Relaxed structures: amorphous SiO2/HfO2 with an oxide layer of 75% Ag and 25% Sm

Each slab has the added oxide between SiO2 below and HfO2 above. Learned potentials melted, quenched and relaxed it. DFT then relaxed only its middle, for up to 12 steps.

A slab (Ag6Hf24O102Si24Sm2), relaxed in r2SCAN:
158
Lattice="10.5 0 0 0 10.5 0 0 0 29" pbc="T T F"
O 0.461 9.756 5.354
O 0.655 1.933 5.46
O 9.621 7.134 5.549
O 3.019 0.403 5.787
O 9.746 4.379 5.853
Si 1.363 0.512 5.963
Si 9.87 8.713 6.048
O 8.379 9.39 6.038
Si 10.28 2.947 6.444
Si 9.252 5.818 6.497
O 5.738 10.232 6.467
Si 4.124 10.233 6.844
O 7.651 5.815 6.903
O 3.642 8.702 6.905
O 8.962 2.128 6.982
O 4.944 6.432 6.981
Si 7.14 9.61 7.095
O 2.16 6.698 7.444
O 0.056 8.493 7.501
O 1.25 0.537 7.58
Si 3.674 7.267 7.616
Si 6.43 6.566 7.695
O 0.745 3.134 7.76
O 6.796 8.162 7.758
O 10.139 5.967 7.853
Si 0.728 7.141 8.096
O 7.773 0.113 8.208
O 4.055 0.388 8.338
Si 8.644 1.46 8.434
Si 0.999 1.764 8.617
O 10.063 1.246 9.211
O 6.143 5.999 9.217
O 3.961 7.389 9.211
O 7.932 2.614 9.392
Ag 5.573 3.46 9.422
O 2.269 1.851 9.604
O 0.854 7.306 9.659
Si 3.501 0.763 9.821
Si 4.753 6.291 10.123
O 4.065 4.871 10.292
O 4.728 1.514 10.581
O 2.984 10.045 10.738
Si 8.213 3.037 10.986
O 6.728 10.301 11.079
Si 0.558 7.303 11.237
O 8.148 4.645 11.259
Ag 8.167 8.861 11.304
O 9.684 2.571 11.438
O 9.41 6.989 11.461
O 5.071 7.073 11.512
Si 5.967 1.055 11.604
Ag 2.572 4.03 11.641
O 6.918 2.405 11.716
O 0.78 8.85 11.655
O 1.528 6.265 11.935
Si 1.97 9.881 12.037
O 1.208 0.809 12.09
Si 8.542 5.843 12.284
Si 0.235 2.009 12.562
O 7.207 6.557 12.9
Si 5.593 6.799 13.028
O 5.255 0.94 13.079
O 1.186 3.167 13.124
O 4.777 5.385 13.42
O 2.745 9.367 13.367
O 9.439 5.296 13.518
O 9.73 1.292 13.621
Sm 2.552 6.714 13.857
O 0.288 7.523 14.009
O 5.007 7.878 14.078
O 7.295 1.939 14.397
Si 5.709 1.627 14.475
Ag 2.125 2.065 14.744
O 4.833 2.995 14.659
Si 10.203 6.192 14.691
Si 8.772 1.487 14.871
Si 4.81 4.606 14.89
Ag 9.987 9.168 14.995
Hf 3.814 9.367 15.309
O 1.034 5.538 15.366
O 6.13 5.106 15.627
O 5.404 0.573 15.66
Ag 8.107 4.257 15.662
O 3.503 5.135 15.669
O 8.774 0.18 15.84
O 9.09 6.454 15.83
O 2.724 7.845 15.794
O 9.378 2.54 15.927
O 2.468 0.287 15.966
Hf 2.127 6.058 17.135
O 4.624 9.351 17.246
Sm 5.913 6.214 17.537
Hf 9.227 1.278 17.608
O 0.692 2.304 17.624
O 7.236 2.253 17.574
O 0.648 7.583 17.591
O 7.569 7.746 17.643
Hf 5.775 0.652 17.84
Hf 2.1 0.864 17.82
O 4.007 1.762 17.846
Hf 9.286 6.579 17.804
O 3.816 6.848 17.922
O 0.244 5.181 18.167
O 0.152 10.404 18.232
O 8.011 5.144 18.431
O 7.806 10.487 18.385
O 2.571 4.42 18.47
O 5.527 4.457 18.864
Hf 0.706 3.544 19.148
Hf 4.035 8.473 19.119
O 2.492 9.849 19.056
Hf 4.016 3.24 19.235
Hf 7.306 3.439 19.172
Hf 0.738 8.714 19.229
Hf 7.343 8.795 19.298
O 5.586 9.904 19.427
O 9.274 2.519 19.473
O 9.312 7.766 19.629
O 5.772 2.071 19.737
O 2.214 2.164 19.741
O 5.803 7.399 19.706
O 2.234 7.45 19.797
O 0.515 3.388 21.359
O 4.012 3.389 21.356
O 7.514 3.39 21.357
O 0.518 8.64 21.353
O 4.016 8.639 21.354
O 7.518 8.64 21.353
O 4.014 0.862 21.549
O 0.514 0.861 21.553
O 7.517 0.864 21.551
O 0.512 6.112 21.553
O 4.016 6.112 21.552
O 7.513 6.112 21.551
Hf 2.264 1.976 21.841
Hf 5.765 1.977 21.838
Hf 9.266 1.977 21.842
Hf 2.264 7.226 21.837
Hf 5.764 7.228 21.838
Hf 9.262 7.226 21.839
Hf 0.513 4.64 22.943
Hf 4.014 4.639 22.941
Hf 7.512 4.64 22.941
Hf 0.515 9.887 22.94
Hf 4.014 9.89 22.939
Hf 7.515 9.891 22.939
O 2.264 3.344 23.314
O 5.764 3.344 23.311
O 9.266 3.345 23.314
O 2.264 8.594 23.308
O 5.767 8.596 23.309
O 9.265 8.595 23.31
O 2.265 0.535 23.366
O 5.764 0.536 23.363
O 9.264 0.537 23.368
O 2.264 5.785 23.364
O 5.764 5.786 23.366
O 9.261 5.786 23.367

A slab (Ag6Hf24O102Si24Sm2), relaxed in r2SCAN:
158
Lattice="10.5 0 0 0 10.5 0 0 0 29" pbc="T T F"
O 3.448 8.718 5.458
O 0.634 7.739 5.613
O 6.03 9.548 5.588
O 8.596 8.468 5.946
O 4.009 0.845 6.054
O 7.993 0.663 6.219
Si 2.166 7.961 6.184
Si 4.506 9.771 6.169
O 9.42 3.087 6.338
O 9.349 5.873 6.429
O 2.666 6.396 6.41
Si 7.485 9.611 6.361
O 3.148 3.468 6.522
Si 9.773 7.464 6.502
O 10.472 0.589 6.604
Si 9.185 1.55 6.897
Si 3.411 1.947 7.117
Si 9.834 4.478 7.143
Si 2.521 4.906 7.118
O 0.948 4.583 7.292
O 1.863 9.152 7.298
Si 1.078 0.036 7.66
O 2.069 1.305 7.775
O 4.611 9.432 7.767
O 7.209 9.273 7.923
O 10.144 7.732 8.079
O 4.399 2.02 8.414
O 8.902 1.745 8.498
O 3.348 5.159 8.475
O 9.188 4.302 8.632
Si 5.838 8.989 8.722
O 0.243 10.16 8.999
O 5.655 7.423 9.11
Si 0.102 8.61 9.402
Si 8.777 3.022 9.524
O 1.634 8.26 9.846
Si 4.021 1.625 9.949
Si 3.368 4.674 10.042
O 3.17 0.182 10.147
O 7.335 3.192 10.225
O 5.759 9.621 10.157
O 3.325 3.052 10.383
O 4.65 5.511 10.63
Si 5.178 7.053 10.627
O 9.582 8.719 10.68
Si 2.725 9.165 10.676
O 5.383 1.458 10.778
O 9.841 2.905 10.77
O 2.036 5.198 10.807
O 3.908 8.067 10.96
O 7.739 0.125 11.168
Si 6.143 0.148 11.323
Si 9.069 9.914 11.682
Si 7.005 3.473 11.837
O 6.353 7.159 11.77
O 10.083 0.654 11.927
O 7.697 4.933 12.085
O 1.931 9.456 12.052
Si 9.553 2.159 12.202
Ag 1.29 3.916 12.295
O 5.56 3.414 12.402
Ag 2.696 6.243 12.504
O 8.002 2.38 12.619
Si 7.384 6.343 12.777
O 5.595 10.28 12.765
O 8.901 6.904 13.028
O 8.812 9.401 13.164
O 10.377 2.824 13.456
Si 1.957 8.912 13.545
O 3.141 7.857 13.717
Ag 4.145 4.031 13.774
Si 9.384 8.147 13.996
O 0.554 8.317 14.008
O 6.656 6.314 14.248
O 2.56 10.099 14.421
Hf 4.607 10.118 14.495
Ag 1.143 1.066 14.882
Ag 1.859 4.974 14.928
Ag 4.03 6.537 15.07
O 7.651 4.128 15.161
Hf 9.346 3.218 15.431
Si 6.671 5.318 15.55
O 8.976 8.051 15.516
O 5.105 8.597 15.469
O 5.144 4.744 15.717
O 4.858 0.983 15.792
O 0.009 4.692 15.865
O 9.864 1.342 15.963
O 6.829 5.975 17.098
Sm 0.127 8.198 17.052
O 3.863 3.017 17.537
O 9.056 3.302 17.464
O 1.449 6.293 17.524
Sm 5.554 8.09 17.539
O 1.411 10.158 17.483
O 6.439 2.986 17.65
O 4.102 6.342 17.582
Hf 5.235 1.386 17.72
O 6.406 10.198 17.699
O 1.099 2.908 17.781
Hf 10.46 1.103 17.903
Hf 5.053 4.585 17.919
Hf 0.009 4.799 18.019
O 9.399 6.605 18.036
O 9.351 9.745 18.084
O 3.73 1.006 19.013
O 3.805 8.425 18.959
Hf 2.567 2.911 19.133
Hf 7.842 3.005 19.142
Hf 2.671 6.518 19.087
Hf 7.887 6.251 19.191
Hf 2.454 9.898 19.202
Hf 7.757 10.155 19.162
O 8.989 1.371 19.286
O 3.727 4.673 19.442
O 7.001 8.143 19.45
O 6.453 4.784 19.542
O 6.478 1.324 19.644
O 9.046 4.633 19.57
O 1.267 4.744 19.632
O 1.295 8.181 19.614
O 1.235 1.17 19.664
O 2.43 2.977 21.285
O 7.68 2.966 21.287
O 2.433 6.465 21.28
O 7.682 6.469 21.283
O 2.433 9.968 21.285
O 7.683 9.963 21.286
O 5.155 2.966 21.479
O 10.403 2.971 21.477
O 5.157 6.466 21.476
O 10.406 6.468 21.473
O 5.157 9.965 21.477
O 10.408 9.971 21.479
Hf 1.021 1.222 21.769
Hf 6.272 1.215 21.77
Hf 1.024 4.72 21.767
Hf 6.272 4.717 21.769
Hf 1.024 8.217 21.764
Hf 6.275 8.215 21.77
Hf 3.687 2.967 22.868
Hf 8.937 2.968 22.869
Hf 3.688 6.465 22.865
Hf 8.94 6.466 22.867
Hf 3.688 9.964 22.867
Hf 8.938 9.966 22.868
O 2.394 1.223 23.239
O 7.644 1.217 23.239
O 2.395 4.723 23.242
O 7.647 4.72 23.239
O 2.396 8.217 23.236
O 7.647 8.218 23.243
O 4.834 1.214 23.292
O 10.085 1.219 23.295
O 4.837 4.716 23.293
O 10.088 4.718 23.292
O 4.837 8.215 23.293
O 10.088 8.216 23.289

A slab (Ag6Hf24O102Si24Sm2), relaxed in r2SCAN:
158
Lattice="10.5 0 0 0 10.5 0 0 0 29" pbc="T T F"
O 0.962 0.732 5.513
O 6.463 9.793 5.459
O 8.982 10.395 5.52
O 3.79 0.089 5.741
O 8.366 7.775 5.697
O 9.45 2.54 5.761
O 7.145 3.904 5.84
Si 7.912 9.303 6.038
Si 9.97 1.032 6.12
O 9.337 5.275 6.07
O 4.889 5.607 6.143
O 4.597 8.189 6.187
Si 5.062 9.721 6.297
Si 2.286 0.317 6.377
O 4.737 3.018 6.383
Si 8.681 3.822 6.408
Si 5.747 4.28 6.575
Si 9.066 6.73 6.752
Si 4.341 6.861 7.048
O 0.046 7.358 7.082
O 1.889 9.407 7.088
O 2.49 1.681 7.25
O 2.732 6.909 7.393
Si 3.699 2.698 7.573
Si 1.471 7.931 7.646
O 9.979 0.842 7.736
O 7.829 9.237 7.672
O 5.452 10.163 7.836
O 8.748 3.639 8.028
O 8.011 6.479 8.011
O 3.157 4.156 8.113
O 6.177 4.528 8.126
O 5.326 6.929 8.358
Si 6.609 5.971 8.732
Si 6.807 9.943 8.726
O 4.516 2.015 8.792
O 0.675 4.201 8.752
O 7.643 0.779 9.181
Si 9.283 0.8 9.194
O 1.142 8.188 9.244
Si 9.734 3.711 9.296
Si 2.178 4.369 9.361
O 9.677 2.2 9.968
O 2.478 5.798 10.012
O 6.49 9.024 9.989
O 9.812 9.996 9.969
O 9.294 7.376 10.245
Si 3.936 2.218 10.332
O 7.04 5.928 10.274
Si 10.428 8.52 10.271
O 2.584 3.152 10.357
O 9.264 4.702 10.463
O 4.244 7.751 10.729
O 3.443 0.864 11.041
Si 8.532 6.116 10.981
O 5.103 2.924 11.221
Si 3.372 6.473 11.197
Si 5.62 8.485 11.273
Ag 7.702 2.934 11.573
O 4.295 5.345 11.839
O 0.401 8.643 11.837
O 5.209 9.834 12.084
O 2.301 6.931 12.299
O 6.432 7.581 12.25
Si 3.814 0.049 12.402
Si 5.078 4.073 12.429
O 8.727 6.159 12.555
O 2.633 9.525 12.734
O 6.571 4.414 12.829
Si 1.634 8.277 12.891
Ag 9.1 8.71 13.132
Ag 9.178 4.184 13.632
O 4.008 0.943 13.71
O 4.226 3.496 13.686
Sm 6.802 6.628 14.226
O 1.22 7.984 14.396
Si 4.618 2.18 14.571
O 6.232 2.082 14.762
O 7.854 8.576 14.771
Ag 3.086 7.043 15.116
O 7.927 5.021 15.326
O 8.875 2.09 15.638
O 4.96 6.027 15.595
Sm 7.301 0.04 15.716
Ag 9.939 7.605 15.659
Ag 2.073 0.901 16.019
O 3.914 2.16 16.009
Hf 7.402 3.35 16.098
O 5.525 9.314 16.273
O 0.16 0.128 16.48
O 6.348 1.427 17.408
Hf 9.984 1.944 17.484
Hf 4.71 5.698 17.495
O 8.898 7.842 17.64
O 8.614 3.507 17.72
O 6.107 4.135 17.703
O 3.44 7.376 17.677
O 8.504 0.339 17.771
O 3.518 4.063 17.828
O 3.761 0.321 17.996
Hf 4.598 2.264 18.039
O 0.954 3.149 17.951
Hf 4.809 8.948 17.985
Hf 10.034 9.472 18.07
O 5.984 7.033 18.307
O 1.29 8.888 18.768
O 0.407 0.752 18.979
O 1.041 5.769 19.172
Hf 7.694 7.573 19.228
O 6.361 9.379 19.199
Hf 7.231 0.699 19.318
Hf 7.479 3.84 19.33
Hf 2.089 4.079 19.257
Hf 2.27 0.239 19.395
Hf 2.284 7.243 19.388
O 3.175 2.168 19.714
O 5.979 2.321 19.669
O 8.269 5.679 19.749
O 8.649 2.189 19.82
O 3.6 5.676 19.817
O 8.88 9.21 19.844
O 3.521 9.084 19.873
O 2.263 0.428 21.469
O 7.516 0.434 21.455
O 2.263 3.918 21.476
O 7.516 3.93 21.455
O 2.266 7.416 21.469
O 7.518 7.428 21.453
O 4.79 7.426 21.649
O 4.786 0.43 21.653
O 10.041 0.43 21.665
O 4.788 3.928 21.659
O 10.041 3.928 21.668
O 10.044 7.431 21.66
Hf 8.925 2.18 21.947
Hf 8.927 5.68 21.943
Hf 3.673 9.176 21.946
Hf 8.928 9.18 21.944
Hf 3.668 2.178 21.955
Hf 3.671 5.676 21.954
Hf 6.257 0.431 23.038
Hf 6.26 3.931 23.04
Hf 6.259 7.43 23.035
Hf 1.008 0.426 23.056
Hf 1.006 3.925 23.06
Hf 1.008 7.425 23.054
O 2.3 2.171 23.433
O 7.547 2.184 23.412
O 2.299 5.675 23.428
O 7.548 5.684 23.407
O 2.3 9.171 23.417
O 7.547 9.181 23.405
O 5.108 2.18 23.474
O 10.356 2.177 23.484
O 5.109 5.683 23.474
O 10.356 5.68 23.48
O 5.108 9.18 23.468
O 10.357 9.178 23.482

A slab (Ag6Hf24O102Si24Sm2), relaxed in r2SCAN:
158
Lattice="10.5 0 0 0 10.5 0 0 0 29" pbc="T T F"
O 3.967 4.629 5.32
O 3.258 1.998 5.555
O 1.226 3.705 5.611
O 4.621 7.228 5.653
Si 2.859 3.557 5.915
O 6.643 5.344 5.983
Si 5.016 5.669 6.067
O 6.356 9.007 6.317
O 9.648 1.973 6.383
O 9.304 4.615 6.363
O 8.404 7.239 6.421
O 3.869 9.921 6.372
O 8.76 9.915 6.544
Si 10.417 3.417 6.594
Si 4.815 8.59 6.587
Si 8.084 5.656 6.748
Si 3.644 0.997 6.802
Si 7.81 8.662 6.949
Si 8.967 0.831 7.332
O 5.014 1.647 7.391
O 2.965 3.715 7.526
O 4.716 5.544 7.645
O 2.458 1.23 7.944
O 7.546 1.38 7.89
O 0.539 3.223 8.112
O 4.599 8.04 8.116
O 2.336 6.853 8.3
O 8.011 5.58 8.376
Si 6.07 1.26 8.537
Si 2.073 2.758 8.479
Si 3.93 6.607 8.542
O 9.85 0.458 8.627
O 7.625 8.585 8.582
O 5.637 10.237 8.906
O 10.43 6.488 9.1
O 0.984 8.976 9.192
Si 8.876 6.815 9.427
Si 1.251 7.396 9.365
O 5.908 2.422 9.644
Si 10.17 9.761 9.729
Si 6.604 9.165 9.753
O 2.414 2.965 10.038
O 4.077 6.263 10.118
O 9.278 8.401 10.102
O 6.246 7.765 10.534
O 7.365 10.287 10.64
O 8.292 6.213 10.837
O 1.739 7.107 10.878
O 6.266 4.723 11.038
O 10.422 0.136 11.065
Si 5.954 3.125 11.087
Si 6.701 6.316 11.347
Si 2.888 3.334 11.547
Si 3.104 6.427 11.458
O 4.47 2.953 11.78
O 2.71 4.898 11.872
O 6.934 2.151 11.974
Si 7.117 0.491 12.108
Ag 9.962 6.204 12.279
O 2.051 2.522 12.635
O 3.764 7.232 12.639
Si 10.058 10.458 12.633
O 5.826 10.321 12.741
O 8.485 0.174 12.878
O 6.521 6.605 12.89
O 0.099 8.992 13.012
O 0.203 1.056 13.617
O 0.932 6.647 13.825
Ag 4.815 1.687 13.925
Sm 5.173 8.441 13.881
Si 1.613 1.744 14.013
Si 0.246 8.023 14.322
O 2.733 0.645 14.355
Ag 0.887 4.714 14.548
Ag 5.322 5.27 14.478
O 9.193 7.767 14.781
O 1.425 2.815 15.222
O 4.967 0.011 15.482
O 6.038 7.122 15.538
O 1.058 8.83 15.468
O 7.718 10.49 15.627
Ag 2.855 6.16 15.759
O 3.652 8.208 15.819
Hf 7.978 6.827 16.134
Hf 2.82 10.152 16.195
Si 6.329 0.221 16.363
O 8.551 4.988 16.421
Sm 9.724 9.893 16.502
O 1.151 0.654 16.634
Ag 4.851 3.92 17.118
O 2.48 4.488 17.108
O 6.3 1.617 17.202
O 9.206 7.809 17.34
O 3.453 1.607 17.38
Hf 1.661 2.569 17.422
O 6.205 9.384 17.37
Hf 4.737 7.858 17.566
O 10.145 2.5 17.846
O 6.742 7.012 17.896
O 3.546 9.545 18.085
Hf 9.061 4.287 18.222
O 0.239 5.547 18.274
O 6.781 4.095 18.445
O 4.247 6.037 18.438
O 10.389 9.646 18.722
O 8.107 0.412 18.866
Hf 2.235 5.482 18.957
Hf 6.697 2.031 19.14
Hf 10.099 7.394 19.099
O 1.614 1.219 19.235
Hf 3.634 0.862 19.261
Hf 10.11 0.999 19.34
Hf 6.89 9.329 19.274
Hf 6.488 5.889 19.439
O 8.503 5.761 19.461
O 5.529 0.243 19.604
O 1.792 3.705 19.572
O 1.551 7.388 19.61
O 4.847 2.648 19.731
O 5.356 7.976 19.718
O 8.58 2.774 19.772
O 8.437 8.259 19.899
O 3.295 1.457 21.393
O 6.792 1.458 21.392
O 10.29 1.456 21.389
O 3.294 6.707 21.392
O 6.788 6.707 21.393
O 10.293 6.706 21.389
O 3.295 3.984 21.584
O 6.789 3.984 21.586
O 10.294 3.982 21.584
O 3.295 9.233 21.585
O 6.79 9.235 21.583
O 10.292 9.233 21.584
Hf 1.545 2.868 21.872
Hf 5.042 2.866 21.876
Hf 8.541 2.868 21.873
Hf 1.543 8.119 21.87
Hf 5.043 8.117 21.874
Hf 8.542 8.119 21.873
Hf 3.295 0.203 22.976
Hf 6.793 0.204 22.975
Hf 10.293 0.206 22.973
Hf 3.294 5.453 22.975
Hf 6.792 5.452 22.977
Hf 10.294 5.453 22.972
O 1.539 1.499 23.346
O 8.545 1.498 23.348
O 1.54 6.747 23.342
O 5.043 6.746 23.349
O 8.544 6.745 23.343
O 5.046 1.497 23.352
O 1.546 4.305 23.399
O 5.041 4.303 23.407
O 8.542 4.304 23.399
O 1.545 9.558 23.397
O 5.043 9.554 23.402
O 8.542 9.555 23.399

A slab (Ag6Hf24O102Si24Sm2), relaxed in r2SCAN:
158
Lattice="10.5 0 0 0 10.5 0 0 0 29" pbc="T T F"
O 2.502 4.258 5.188
O 5.231 5.897 5.41
O 10.445 3.09 5.606
Si 3.899 4.96 5.838
O 7.493 2.953 6.032
O 7.966 6.501 6.067
Si 1.437 3.488 6.201
O 4.702 3.563 6.165
Si 9.06 3.06 6.547
Si 6.396 6.218 6.554
O 0.376 6.528 6.58
O 3.147 6.063 6.81
O 2.119 2.193 6.865
Si 6.14 3.351 6.914
Si 9.309 6.097 6.95
O 9.16 4.525 7.191
O 5.918 7.503 7.41
O 6.425 4.864 7.491
Si 1.668 5.991 7.5
O 9.197 1.808 7.58
O 1.319 4.409 7.561
O 5.834 2.175 7.984
O 5.696 10.062 8.148
O 3.481 0.656 8.23
Si 2.323 1.757 8.418
O 9.209 6.753 8.398
Si 5.029 0.92 8.648
Si 6.169 8.598 8.569
O 7.749 8.847 8.761
O 0.892 1.212 8.939
O 1.892 6.64 8.98
Si 9.854 1.72 9.063
Si 8.905 7.967 9.411
O 2.881 2.881 9.455
O 10.181 8.943 9.635
O 5.645 8.513 10.113
O 5.454 0.791 10.239
O 8.886 1.346 10.214
Si 1.282 6.133 10.439
O 7.939 4.483 10.605
O 10.33 5.366 10.56
O 8.463 7.216 10.789
O 2.39 5.093 10.943
Si 2.741 3.483 11.012
O 1.823 9.931 10.981
Ag 6.013 4.021 11.135
Si 0.488 8.984 11.06
Si 5.752 9.861 11.099
Ag 9.92 3.093 11.203
Si 8.815 5.678 11.221
O 0.991 7.454 11.28
O 1.518 2.701 11.682
O 4.143 3.41 11.801
Ag 7.297 1.78 12.006
O 4.415 9.758 11.959
O 7.057 9.979 12.049
O 10.021 9.501 12.216
Si 2.85 9.829 12.228
O 8.771 5.563 12.84
O 2.539 8.42 12.946
Ag 4.371 5.117 13.179
O 2.692 0.566 13.279
Ag 0.691 2.219 13.542
Hf 8.663 9.52 13.649
O 4.638 7.022 14.05
O 8.047 7.73 14.139
Si 3.374 7.946 14.246
Si 8.627 6.218 14.339
O 5.091 1.161 14.459
Si 3.662 0.511 14.609
O 7.858 0.458 14.895
O 10.088 6.166 14.986
O 3.8 9.392 14.95
O 10.089 9.636 15.042
O 7.559 5.474 15.307
O 2.244 7.486 15.298
O 10.365 2.007 15.418
O 2.563 4.715 15.747
Ag 6.044 8.032 15.704
O 6.363 3.184 15.759
O 2.812 1.023 15.876
Hf 6.383 1.219 16.027
Hf 1.046 6.187 16.284
Hf 9.472 0.459 16.404
Si 6.64 4.626 16.354
O 5.186 5.391 16.417
Sm 1.511 2.753 16.626
Sm 2.045 9.355 16.707
Si 3.698 5.009 16.912
O 5.768 9.978 16.862
O 7.965 1.621 17.4
O 0.384 4.715 17.425
O 0.638 7.669 17.557
O 8.703 9.466 17.605
O 0.647 0.277 17.705
O 3.07 6.218 17.744
O 3.602 3.628 17.797
O 7.241 4.585 17.868
O 3.675 8.691 18.009
O 5.436 1.625 18.404
O 0.152 2.527 18.469
Hf 4.957 10.086 18.662
O 3.022 0.817 19.097
Si 8.477 9.815 19.138
Hf 7.377 1.956 19.305
Hf 0.078 4.377 19.352
O 6.967 10.402 19.396
Hf 3.909 2.596 19.453
O 9.181 5.928 19.521
O 5.412 6.089 19.523
Hf 3.715 7.238 19.473
Hf 0.254 7.402 19.524
Hf 0.825 1.137 19.571
O 9.257 0.663 19.701
Hf 7.159 5.266 19.74
O 1.419 5.811 19.748
O 8.675 3.458 20.036
O 9.054 8.597 20.04
O 1.915 3.056 20.076
O 5.788 3.4 20.074
O 1.916 8.468 20.064
O 5.135 8.653 20.059
O 0.221 1.944 21.689
O 3.719 1.944 21.69
O 7.221 1.946 21.689
O 0.222 7.194 21.691
O 3.72 7.194 21.692
O 7.224 7.195 21.692
O 0.227 4.471 21.886
O 3.726 4.471 21.886
O 7.226 4.473 21.883
O 0.225 9.72 21.885
O 3.725 9.72 21.886
O 7.225 9.721 21.883
Hf 1.975 3.356 22.175
Hf 5.476 3.357 22.173
Hf 8.976 3.358 22.173
Hf 1.974 8.606 22.177
Hf 5.475 8.608 22.175
Hf 8.975 8.607 22.176
Hf 0.225 0.693 23.273
Hf 3.726 0.693 23.274
Hf 7.226 0.694 23.272
Hf 0.227 5.942 23.276
Hf 3.727 5.941 23.276
Hf 7.227 5.942 23.275
O 1.972 1.986 23.648
O 5.473 1.987 23.645
O 8.973 1.987 23.645
O 5.473 7.237 23.647
O 8.975 7.237 23.649
O 1.978 4.794 23.701
O 5.478 4.795 23.699
O 8.976 4.796 23.699
O 1.972 7.236 23.651
O 1.976 10.045 23.7
O 5.477 10.046 23.699
O 8.975 10.045 23.699

A slab (Ag6Hf24O102Si24Sm2), relaxed in r2SCAN:
158
Lattice="10.5 0 0 0 10.5 0 0 0 29" pbc="T T F"
O 4.233 2.712 5.325
O 6.726 3.791 5.255
O 1.91 1.123 5.715
O 9.252 4.657 5.751
Si 5.255 3.833 5.94
O 4.84 5.424 5.919
O 0.233 6.815 6.068
O 0.331 9.541 6.09
Si 3.357 1.663 6.241
Si 7.985 3.82 6.283
O 4.16 0.255 6.469
O 8.543 8.26 6.544
O 8.288 2.269 6.602
Si 10.364 5.351 6.707
Si 10.164 8.204 6.703
Si 1.011 0.326 6.816
O 1.026 4.237 6.849
O 6.202 9.382 6.943
O 4.175 7.852 7.075
Si 4.406 6.244 7.285
Si 4.647 9.438 7.322
O 10.489 1.35 7.521
O 2.946 2.609 7.522
O 5.408 3.419 7.537
Si 7.622 9.087 7.597
O 7.623 4.59 7.673
O 3.037 5.492 7.675
Si 8.918 1.454 7.84
Si 2.288 4.052 7.851
O 8.337 10.475 7.933
O 1.908 10.267 8.04
O 9.9 5.67 8.239
O 10.433 8.205 8.317
Si 6.268 4.406 8.526
O 5.475 5.844 8.493
O 4.267 9.809 8.863
O 7.386 8.302 8.982
O 8.599 2.178 9.237
Si 10.288 6.881 9.245
Si 2.769 10.14 9.381
O 2.016 4.083 9.46
O 6.528 3.703 9.898
O 1.207 6.526 9.969
O 9.121 7.037 10.377
O 2.79 0.902 10.466
Si 7.824 2.878 10.488
Si 2.205 5.336 10.506
Si 7.595 7.684 10.471
O 2.267 9.1 10.533
O 3.8 5.689 10.68
O 6.385 6.65 10.855
Ag 4.921 1.5 11.123
O 8.625 3.831 11.503
O 7.009 1.953 11.587
Si 5.13 5.92 11.649
O 7.635 8.809 11.603
Si 2.426 10.268 11.731
O 1.679 4.915 11.971
Ag 5.619 9.353 12.202
O 5.686 4.59 12.369
Ag 10.058 8.75 12.407
O 1.066 10.405 12.546
O 3.731 10.206 12.646
Ag 8.109 0.167 12.678
O 4.565 7.003 12.764
Hf 7.349 3.56 13.113
Ag 10.431 1.489 13.478
Si 1.434 5.044 13.554
O 0.031 5.849 13.786
O 8.555 2.291 14.113
O 1.393 3.624 14.275
O 7.908 5.167 14.328
O 2.674 5.874 14.281
Si 4.073 6.753 14.31
O 8.838 7.679 14.393
Si 9.211 6.107 14.694
Ag 2.686 9.91 14.742
O 6.32 3.036 14.939
O 5.241 5.928 15.035
O 8.034 10.306 14.972
O 3.962 8.107 15.174
Si 8.498 8.853 15.56
Hf 7.69 1.627 15.945
Hf 6.444 4.738 16.003
O 2.607 1.167 16.062
Sm 2.58 3.348 16.095
O 9.428 5.702 16.25
O 9.946 9.003 16.279
O 7.326 8.255 16.434
O 9.437 1.895 16.764
O 4.52 4.311 16.918
Sm 5.235 8.534 17.032
O 6.835 0.409 17.438
O 7.125 3.36 17.429
Si 2.78 0.636 17.606
O 0.988 3.828 17.736
O 6.459 6.206 17.719
O 1.141 6.851 17.827
O 3.943 10.111 17.847
O 1.279 10.48 17.966
Hf 10.168 5.406 18.082
Hf 0.103 8.666 18.112
Hf 10.157 1.229 18.44
O 2.963 2.091 18.381
Hf 4.744 5.403 18.511
O 3.901 7.179 18.507
O 9.225 7.261 18.686
O 9.231 9.99 18.857
Hf 7.254 0.075 19.33
O 8.615 4.877 19.264
Hf 7.5 6.751 19.434
O 8.572 1.794 19.52
Hf 7.301 3.28 19.452
Hf 1.972 3.394 19.526
Hf 2.19 6.83 19.576
O 6.572 8.595 19.613
O 3.291 4.931 19.729
O 0.804 5.229 19.938
O 1.054 8.434 19.945
O 6.085 1.674 19.96
O 0.721 1.926 19.984
O 6.117 5.075 19.986
O 2.09 3.389 21.63
O 7.34 3.392 21.629
O 2.088 6.88 21.631
O 7.339 6.882 21.631
O 2.086 10.38 21.628
O 7.336 10.385 21.626
O 4.813 3.382 21.83
O 10.061 3.383 21.824
O 4.81 6.88 21.831
O 10.06 6.882 21.827
O 4.808 10.378 21.824
O 10.059 10.384 21.818
Hf 0.674 1.633 22.11
Hf 5.922 1.63 22.111
Hf 0.677 5.133 22.114
Hf 5.927 5.132 22.118
Hf 0.673 8.632 22.11
Hf 5.922 8.63 22.114
Hf 3.338 3.379 23.217
Hf 8.588 3.381 23.214
Hf 3.337 6.877 23.219
Hf 8.588 6.882 23.216
Hf 3.335 10.376 23.215
Hf 8.587 10.382 23.21
O 2.04 1.634 23.584
O 4.48 1.624 23.637
O 7.291 1.636 23.583
O 9.732 1.63 23.635
O 2.043 5.132 23.592
O 4.486 5.128 23.643
O 7.294 5.135 23.593
O 9.736 5.131 23.637
O 2.039 8.629 23.587
O 4.481 8.629 23.642
O 7.292 8.637 23.585
O 9.732 8.635 23.636
